Relaxed crystal structures

Ca2FeCoB2 (P-4m2), relaxed in r2SCAN+rVV10:
{"group": "P-4m2", "cell": {"a": 3.607, "c": 8.027}, "sites": [["Ca", "2g", 0, 0.5, 0.2888], ["Fe", "1a", 0, 0, 0], ["Co", "1b", 0.5, 0.5, 0], ["B", "2g", 0, 0.5, 0.9009]]}

Mn5FeGa2 (P-4m2), relaxed in r2SCAN+rVV10:
{"group": "P-4m2", "cell": {"a": 3.733, "c": 7.401}, "sites": [["Fe", "1a", 0, 0, 0], ["Mn", "1b", 0.5, 0.5, 0], ["Mn", "1c", 0.5, 0.5, 0.5], ["Mn", "1d", 0, 0, 0.5], ["Ga", "2g", 0, 0.5, 0.2487], ["Mn", "2g", 0, 0.5, 0.7481]]}

Mn5FeGe2 (P-4m2), relaxed in r2SCAN+rVV10:
{"group": "P-4m2", "cell": {"a": 3.692, "c": 7.537}, "sites": [["Fe", "1a", 0, 0, 0], ["Mn", "1b", 0.5, 0.5, 0], ["Mn", "1c", 0.5, 0.5, 0.5], ["Mn", "1d", 0, 0, 0.5], ["Ge", "2g", 0, 0.5, 0.249], ["Mn", "2g", 0, 0.5, 0.748]]}

VMnFe2Sb2 (P-4m2), relaxed in r2SCAN+rVV10:
{"group": "P-4m2", "cell": {"a": 4.171, "c": 5.906}, "sites": [["V", "1a", 0, 0, 0], ["Sb", "1b", 0.5, 0.5, 0], ["Mn", "1c", 0.5, 0.5, 0.5], ["Sb", "1d", 0, 0, 0.5], ["Fe", "2g", 0, 0.5, 0.2425]]}

ZrTiFe2Sb2 (P-4m2), relaxed in r2SCAN+rVV10:
{"group": "P-4m2", "cell": {"a": 4.302, "c": 6.057}, "sites": [["Ti", "1a", 0, 0, 0], ["Sb", "1b", 0.5, 0.5, 0], ["Zr", "1c", 0.5, 0.5, 0.5], ["Sb", "1d", 0, 0, 0.5], ["Fe", "2g", 0, 0.5, 0.2383]]}

Mn4Fe2AlSi (P-4m2), relaxed in r2SCAN+rVV10:
{"group": "P-4m2", "cell": {"a": 3.642, "c": 7.32}, "sites": [["Mn", "1a", 0, 0, 0], ["Si", "1b", 0.5, 0.5, 0], ["Mn", "1c", 0.5, 0.5, 0.5], ["Al", "1d", 0, 0, 0.5], ["Mn", "2g", 0, 0.5, 0.2445], ["Fe", "2g", 0, 0.5, 0.7559]]}

Mn4Fe2BeAl (Pmm2), relaxed in r2SCAN+rVV10:
{"group": "Pmm2", "cell": {"a": 3.44, "b": 3.819, "c": 7.29}, "sites": [["Mn", "1a", 0, 0, 0], ["Mn", "1b", 0, 0.5, 0.2604], ["Mn", "1c", 0.5, 0, 0.7627], ["Mn", "1d", 0.5, 0.5, 0.5284], ["Fe", "1a", 0, 0, 0.5256], ["Fe", "1d", 0.5, 0.5, 0.0068], ["Be", "1b", 0, 0.5, 0.771], ["Al", "1c", 0.5, 0, 0.2646]]}

Mn5FeAl2 (P-4m2), relaxed in r2SCAN+rVV10:
{"group": "P-4m2", "cell": {"a": 3.773, "c": 7.276}, "sites": [["Fe", "1a", 0, 0, 0], ["Mn", "1b", 0.5, 0.5, 0], ["Mn", "1c", 0.5, 0.5, 0.5], ["Mn", "1d", 0, 0, 0.5], ["Al", "2g", 0, 0.5, 0.2489], ["Mn", "2g", 0, 0.5, 0.7476]]}

Mn4FeCoAl2 (P-4m2), relaxed in r2SCAN+rVV10:
{"group": "P-4m2", "cell": {"a": 4.205, "c": 5.745}, "sites": [["Fe", "1a", 0, 0, 0], ["Co", "1b", 0.5, 0.5, 0], ["Mn", "1c", 0.5, 0.5, 0.5], ["Mn", "1d", 0, 0, 0.5], ["Al", "2g", 0, 0.5, 0.2159], ["Mn", "2g", 0, 0.5, 0.7562]]}

Ti2FeCo2Sb2 (P-4m2), relaxed in r2SCAN+rVV10:
{"group": "P-4m2", "cell": {"a": 4.2, "c": 5.975}, "sites": [["Co", "1a", 0, 0, 0], ["Fe", "1b", 0.5, 0.5, 0], ["Co", "1c", 0.5, 0.5, 0.5], ["Ti", "2g", 0, 0.5, 0.2557], ["Sb", "2g", 0, 0.5, 0.7408]]}

Mn5FeAl2 (Amm2), relaxed in r2SCAN+rVV10:
{"group": "Amm2", "cell": {"a": 4.315, "b": 5.3, "c": 9.341}, "sites": [["Al", "2a", 0, 0, 0.3333], ["Fe", "2a", 0, 0, 0.8277], ["Mn", "4d", 0, 0.246, 0.0786], ["Al", "2b", 0.5, 0, 0.6748], ["Mn", "2b", 0.5, 0, 0.1748], ["Mn", "4e", 0.5, 0.244, 0.9234]]}

Mn5FeAl2 (P-4m2), relaxed in r2SCAN+rVV10:
{"group": "P-4m2", "cell": {"a": 4.171, "c": 6.134}, "sites": [["Fe", "1a", 0, 0, 0], ["Mn", "1b", 0.5, 0.5, 0], ["Mn", "1c", 0.5, 0.5, 0.5], ["Mn", "1d", 0, 0, 0.5], ["Al", "2g", 0, 0.5, 0.231], ["Mn", "2g", 0, 0.5, 0.7541]]}
